Relaxed structures: I4/mmm SrO2(001) on Amm2 BaTiO3(100)

5 cells of SrO2(001) on 4 of BaTiO3(100), with [2-10] along [011]; the film is strained by +1.8% and +1.5% in the plane and −0.6% along its normal. The learned potential PET-MAD placed the film on the substrate, for up to three pairs of terminations. DFT then relaxed up to 6 Å on each side of the interface, with the rest of the substrate held and the rest of the film rigid, and the same atoms of each slab alone.

The interface (20 Ba, 120 O, 30 Sr and 20 Ti atoms), relaxed in r2SCAN+rVV10:
190
Lattice="8.0268 0 0 0.0211 8.0268 0 0 0 51.2" pbc="T T F"
O 2.067 2.065 6.554
O 6.081 2.065 6.554
Ba 0.015 4.011 6.601
Ba 4.028 4.011 6.601
O 2.078 6.078 6.554
O 6.091 6.078 6.554
Ba 0.026 8.024 6.601
Ba 4.039 8.024 6.601
Ti 1.984 1.973 8.446
Ti 5.997 1.973 8.446
Ti 1.995 5.986 8.446
Ti 6.008 5.986 8.446
O 2.048 0.068 8.46
O 6.061 0.068 8.46
O 0.071 2.046 8.46
O 4.084 2.046 8.46
O 2.058 4.082 8.46
O 6.072 4.082 8.46
O 0.081 6.06 8.46
O 4.095 6.06 8.46
Ba 0.006 0.003 10.497
Ba 4.019 0.003 10.497
O 2.067 2.062 10.488
O 6.08 2.062 10.488
Ba 0.017 4.017 10.497
Ba 4.03 4.017 10.497
O 2.077 6.075 10.488
O 6.09 6.075 10.488
O 2.055 0.081 12.459
O 6.069 0.081 12.459
Ti 1.97 1.965 12.459
Ti 5.984 1.965 12.459
O 0.087 2.055 12.459
O 4.1 2.055 12.459
O 2.066 4.095 12.459
O 6.08 4.095 12.459
Ti 1.981 5.979 12.459
Ti 5.994 5.979 12.459
O 0.097 6.069 12.459
O 4.111 6.069 12.459
Ba 0.005 0.005 14.444
Ba 4.019 0.005 14.444
O 2.067 2.062 14.444
O 6.08 2.062 14.444
Ba 0.016 4.019 14.444
Ba 4.029 4.019 14.444
O 2.078 6.075 14.444
O 6.091 6.075 14.444
O 2.055 0.081 16.43
O 6.069 0.081 16.43
Ti 1.97 1.965 16.43
Ti 5.984 1.965 16.43
O 0.087 2.055 16.43
O 4.1 2.055 16.43
O 2.066 4.095 16.43
O 6.08 4.095 16.43
Ti 1.981 5.979 16.43
Ti 5.994 5.979 16.43
O 0.097 6.069 16.43
O 4.111 6.069 16.43
Ba 0.005 0.005 18.416
Ba 4.019 0.005 18.416
O 2.067 2.062 18.416
O 6.08 2.062 18.416
Ba 0.016 4.019 18.416
Ba 4.029 4.019 18.416
O 2.078 6.075 18.416
O 6.091 6.075 18.416
O 2.067 0.103 20.409
O 6.066 0.082 20.395
Ti 1.98 1.958 20.404
Ti 5.971 1.954 20.419
O 0.119 2.06 20.397
O 4.114 2.061 20.419
O 2.077 4.114 20.408
O 6.073 4.094 20.394
Ti 1.971 5.966 20.37
Ti 5.957 5.959 20.372
O 0.108 6.071 20.404
O 4.101 6.068 20.379
O 6.01 6.038 22.346
Ba 8.02 0.045 22.389
O 6.152 2.018 22.391
O 2.108 2.098 22.434
Ba 0.019 3.989 22.406
O 2.066 6.118 22.385
Ba 4.022 0.018 22.465
Ba 4.022 4.001 22.504
Ti 5.93 5.936 24.211
Ti 1.816 6.113 24.233
O 8.032 6.097 24.222
O 6.188 4.106 24.338
O 6.138 8.004 24.31
Ti 6.037 1.825 24.389
Ti 2.041 1.96 24.399
O 4.243 2.042 24.356
O 4.116 6.077 24.426
O 2.052 0.13 24.456
O 0.241 2.157 24.451
O 2.024 4.338 24.552
O 6.407 1.69 26.317
O 2.626 2.424 26.303
Sr 8.036 3.969 26.317
O 0.779 6.416 26.566
O 5.743 4.887 26.711
Sr 3.263 5.443 26.935
O 3.99 7.738 26.898
O 7.344 1.732 27.441
Sr 6.349 7.32 27.409
Sr 1.702 0.537 27.478
O 2.123 3.163 27.49
Sr 4.694 2.631 27.578
O 1.129 6.207 28.008
O 5.353 5.113 28.134
O 4.138 0.333 28.236
O 1.526 0.857 29.905
O 4.788 2.495 29.924
O 8.002 3.952 29.888
O 3.206 5.582 29.893
O 6.566 7.334 29.909
Sr 5.636 4.849 30.623
Sr 0.818 6.358 30.568
Sr 7.208 1.644 30.724
Sr 2.357 3.232 30.689
Sr 4.004 7.989 30.66
O 1.578 0.794 31.388
O 4.793 2.399 31.388
O 8.008 4.005 31.388
O 3.196 5.61 31.388
O 6.411 7.215 31.388
O 7.199 1.596 33.19
O 2.387 3.202 33.19
O 5.602 4.807 33.19
O 0.79 6.412 33.19
O 4.005 8.018 33.19
Sr 1.578 0.794 33.939
Sr 4.793 2.4 33.939
Sr 8.008 4.005 33.939
Sr 3.196 5.61 33.939
Sr 6.411 7.216 33.939
O 7.198 1.596 34.688
O 2.387 3.202 34.688
O 5.601 4.807 34.688
O 0.79 6.412 34.688
O 4.005 8.018 34.688
O 1.578 0.794 36.49
O 4.793 2.399 36.49
O 8.008 4.005 36.49
O 3.196 5.61 36.49
O 6.411 7.215 36.49
Sr 7.199 1.597 37.239
Sr 2.387 3.202 37.239
Sr 5.602 4.808 37.239
Sr 0.79 6.413 37.239
Sr 4.005 8.018 37.239
O 1.578 0.794 37.988
O 4.793 2.399 37.988
O 8.008 4.005 37.988
O 3.196 5.61 37.988
O 6.411 7.215 37.988
O 7.199 1.596 39.79
O 2.387 3.202 39.79
O 5.602 4.807 39.79
O 0.79 6.412 39.79
O 4.005 8.018 39.79
Sr 1.566 0.794 40.53
Sr 4.781 2.399 40.53
Sr 7.996 4.004 40.53
Sr 3.184 5.61 40.53
Sr 6.399 7.215 40.53
O 7.181 1.598 41.279
O 2.37 3.204 41.279
O 5.584 4.809 41.279
O 0.773 6.414 41.279
O 3.988 8.02 41.279
O 1.572 0.79 43.091
O 4.787 2.395 43.091
O 8.002 4 43.091
O 3.19 5.606 43.091
O 6.405 7.211 43.091
Sr 7.189 1.587 43.801
Sr 2.377 3.193 43.801
Sr 5.592 4.798 43.801
Sr 0.78 6.404 43.801
Sr 3.995 8.009 43.801
O 1.565 0.782 44.598
O 4.78 2.387 44.598
O 7.995 3.992 44.598
O 3.183 5.598 44.598
O 6.398 7.203 44.598

The strained slab of I4/mmm SrO2(001) alone (60 O and 30 Sr atoms), relaxed in r2SCAN+rVV10:
90
Lattice="8.0268 0 0 0.0211 8.0268 0 0 0 32" pbc="T T F"
O 7.192 1.595 7.008
O 2.381 3.199 7.008
O 5.595 4.806 7.008
O 0.784 6.41 7.009
O 3.998 8.016 7.009
Sr 1.573 0.792 7.81
Sr 4.788 2.397 7.81
Sr 8.003 4.003 7.81
Sr 3.191 5.608 7.81
Sr 6.406 7.213 7.81
O 7.194 1.597 8.509
O 2.381 3.203 8.509
O 5.596 4.808 8.509
O 0.784 6.413 8.509
O 3.999 8.019 8.509
O 1.564 0.805 10.316
O 4.779 2.411 10.316
O 7.993 4.016 10.316
O 3.182 5.621 10.316
O 6.396 7.227 10.316
Sr 7.194 1.598 11.051
Sr 2.382 3.203 11.051
Sr 5.597 4.808 11.051
Sr 0.785 6.414 11.051
Sr 4 8.019 11.051
O 1.582 0.786 11.799
O 4.797 2.392 11.799
O 8.012 3.997 11.799
O 3.2 5.602 11.799
O 6.415 7.208 11.799
O 7.203 1.589 13.601
O 2.391 3.194 13.601
O 5.606 4.8 13.601
O 0.794 6.405 13.601
O 4.009 8.011 13.601
Sr 1.582 0.787 14.35
Sr 4.797 2.392 14.35
Sr 8.012 3.998 14.35
Sr 3.2 5.603 14.35
Sr 6.415 7.208 14.35
O 7.202 1.589 15.099
O 2.391 3.194 15.099
O 5.606 4.8 15.099
O 0.794 6.405 15.099
O 4.009 8.01 15.099
O 1.582 0.786 16.901
O 4.797 2.392 16.901
O 8.012 3.997 16.901
O 3.2 5.602 16.901
O 6.415 7.208 16.901
Sr 7.203 1.589 17.65
Sr 2.391 3.195 17.65
Sr 5.606 4.8 17.65
Sr 0.794 6.406 17.65
Sr 4.009 8.011 17.65
O 1.582 0.786 18.399
O 4.797 2.392 18.399
O 8.012 3.997 18.399
O 3.2 5.602 18.399
O 6.415 7.208 18.399
O 7.203 1.589 20.201
O 2.391 3.194 20.201
O 5.606 4.8 20.201
O 0.794 6.405 20.201
O 4.009 8.011 20.201
Sr 1.57 0.786 20.941
Sr 4.785 2.392 20.941
Sr 8 3.997 20.941
Sr 3.188 5.602 20.941
Sr 6.403 7.208 20.941
O 7.185 1.591 21.69
O 2.374 3.196 21.69
O 5.589 4.801 21.69
O 0.777 6.407 21.69
O 3.992 8.012 21.69
O 1.576 0.782 23.502
O 4.791 2.388 23.502
O 8.006 3.993 23.502
O 3.194 5.598 23.502
O 6.409 7.204 23.502
Sr 7.193 1.58 24.212
Sr 2.381 3.185 24.212
Sr 5.596 4.791 24.212
Sr 0.784 6.396 24.212
Sr 3.999 8.002 24.212
O 1.569 0.774 25.009
O 4.784 2.38 25.009
O 7.999 3.985 25.009
O 3.187 5.59 25.009
O 6.402 7.196 25.009

The interface (20 Ba, 120 O, 30 Sr and 20 Ti atoms), relaxed in r2SCAN+rVV10:
190
Lattice="8.0268 0 0 0.0211 8.0268 0 0 0 51.84" pbc="T T F"
O 2.101 0.146 6.636
O 6.114 0.146 6.636
O 0.157 2.097 6.635
O 4.17 2.097 6.635
O 2.112 4.159 6.636
O 6.125 4.159 6.636
O 0.167 6.111 6.635
O 4.181 6.111 6.635
Ti 1.956 1.95 6.756
Ti 5.97 1.95 6.756
Ti 1.967 5.963 6.756
Ti 5.98 5.963 6.756
Ba 0.008 0.006 8.553
Ba 4.022 0.006 8.553
O 2.075 2.068 8.635
O 6.088 2.068 8.635
Ba 0.019 4.019 8.553
Ba 4.032 4.019 8.553
O 2.085 6.081 8.635
O 6.099 6.081 8.635
O 2.066 0.1 10.622
O 6.08 0.1 10.622
Ti 1.951 1.947 10.637
Ti 5.965 1.947 10.637
O 0.108 2.064 10.621
O 4.121 2.064 10.621
O 2.077 4.114 10.622
O 6.09 4.114 10.622
Ti 1.962 5.961 10.637
Ti 5.975 5.961 10.637
O 0.118 6.078 10.621
O 4.132 6.078 10.621
Ba 0.005 0.005 12.602
Ba 4.019 0.005 12.602
O 2.067 2.062 12.602
O 6.08 2.062 12.602
Ba 0.016 4.019 12.602
Ba 4.029 4.019 12.602
O 2.078 6.075 12.602
O 6.091 6.075 12.602
O 2.055 0.081 14.588
O 6.069 0.081 14.588
Ti 1.97 1.965 14.588
Ti 5.984 1.965 14.588
O 0.087 2.055 14.588
O 4.1 2.055 14.588
O 2.066 4.095 14.588
O 6.08 4.095 14.588
Ti 1.981 5.979 14.588
Ti 5.994 5.979 14.588
O 0.097 6.069 14.588
O 4.111 6.069 14.588
Ba 0.005 0.005 16.574
Ba 4.019 0.005 16.574
O 2.067 2.062 16.574
O 6.08 2.062 16.574
Ba 0.016 4.019 16.574
Ba 4.029 4.019 16.574
O 2.078 6.075 16.574
O 6.091 6.075 16.574
O 2.055 0.081 18.56
O 6.069 0.081 18.56
Ti 1.97 1.965 18.56
Ti 5.984 1.965 18.56
O 0.087 2.055 18.56
O 4.1 2.055 18.56
O 2.066 4.095 18.56
O 6.08 4.095 18.56
Ti 1.981 5.979 18.56
Ti 5.994 5.979 18.56
O 0.097 6.069 18.56
O 4.111 6.069 18.56
Ba 4.034 0.019 20.525
Ba 8.023 0.021 20.526
O 2.068 2.06 20.526
O 6.083 2.062 20.509
Ba 4.045 4.009 20.526
Ba 8.033 4.011 20.527
O 6.09 6.075 20.525
O 2.068 6.068 20.588
O 6.061 0.057 22.534
O 0.082 2.046 22.536
O 4.08 2.042 22.53
O 6.067 4.087 22.533
Ti 2.007 6.001 22.532
O 2.049 0.041 22.586
Ti 1.991 1.976 22.583
Ti 5.998 1.982 22.579
O 2.059 4.102 22.58
Ti 6.009 6.002 22.584
O 0.102 6.064 22.585
O 4.068 6.062 22.582
Ba 3.98 0.03 24.437
O 2.079 2.065 24.443
O 6.084 2.063 24.421
Ba 0.061 4 24.424
Ba 4.057 4.06 24.428
O 6.082 6.076 24.445
Ba 8.03 7.996 24.433
O 2.064 6.055 24.698
O 2.925 0.411 27.072
O 1.16 3.556 27.07
O 4.484 5.103 27.067
O 7.63 6.877 27.071
O 6.055 1.983 27.186
Sr 2.046 6.004 27.308
Sr 0.443 1.211 27.999
Sr 3.634 2.761 27.99
Sr 6.835 4.4 27.996
Sr 5.295 7.589 27.993
O 2.853 0.349 28.566
O 1.221 3.634 28.566
O 4.422 5.181 28.562
O 7.722 6.818 28.566
O 6.052 1.976 28.694
O 0.454 1.205 30.433
O 3.615 2.76 30.433
O 6.831 4.415 30.433
O 2.046 5.995 30.414
O 5.284 7.569 30.432
Sr 2.833 0.343 31.151
Sr 6.053 1.982 31.191
Sr 1.247 3.621 31.152
Sr 4.422 5.197 31.151
Sr 7.704 6.792 31.151
O 0.437 1.18 31.911
O 3.652 2.785 31.911
O 6.867 4.39 31.911
O 2.055 5.996 31.911
O 5.27 7.601 31.911
O 2.843 0.377 33.713
O 6.058 1.982 33.713
O 1.246 3.588 33.713
O 4.461 5.193 33.713
O 7.676 6.798 33.713
Sr 0.438 1.18 34.462
Sr 3.653 2.785 34.462
Sr 6.868 4.391 34.462
Sr 2.056 5.996 34.462
Sr 5.271 7.602 34.462
O 2.843 0.377 35.211
O 6.058 1.982 35.211
O 1.246 3.588 35.211
O 4.461 5.193 35.211
O 7.676 6.798 35.211
O 0.437 1.18 37.013
O 3.652 2.785 37.013
O 6.867 4.39 37.013
O 2.055 5.996 37.013
O 5.271 7.601 37.013
Sr 2.844 0.378 37.762
Sr 6.059 1.983 37.762
Sr 1.247 3.588 37.762
Sr 4.462 5.194 37.762
Sr 7.677 6.799 37.762
O 0.437 1.18 38.511
O 3.652 2.785 38.511
O 6.867 4.39 38.511
O 2.055 5.996 38.511
O 5.27 7.601 38.511
O 2.843 0.377 40.313
O 6.058 1.982 40.313
O 1.246 3.588 40.313
O 4.461 5.193 40.313
O 7.676 6.798 40.313
Sr 0.425 1.179 41.053
Sr 3.64 2.785 41.053
Sr 6.855 4.39 41.053
Sr 2.043 5.995 41.053
Sr 5.258 7.601 41.053
O 2.826 0.379 41.802
O 6.041 1.984 41.802
O 1.229 3.589 41.802
O 4.444 5.195 41.802
O 7.659 6.8 41.802
O 0.432 1.176 43.614
O 3.647 2.781 43.614
O 6.861 4.386 43.614
O 2.05 5.992 43.614
O 5.264 7.597 43.614
Sr 2.834 0.368 44.324
Sr 6.049 1.973 44.324
Sr 1.237 3.579 44.324
Sr 4.452 5.184 44.324
Sr 7.667 6.789 44.324
O 0.425 1.168 45.121
O 3.639 2.773 45.121
O 6.854 4.378 45.121
O 2.043 5.984 45.121
O 5.258 7.589 45.121
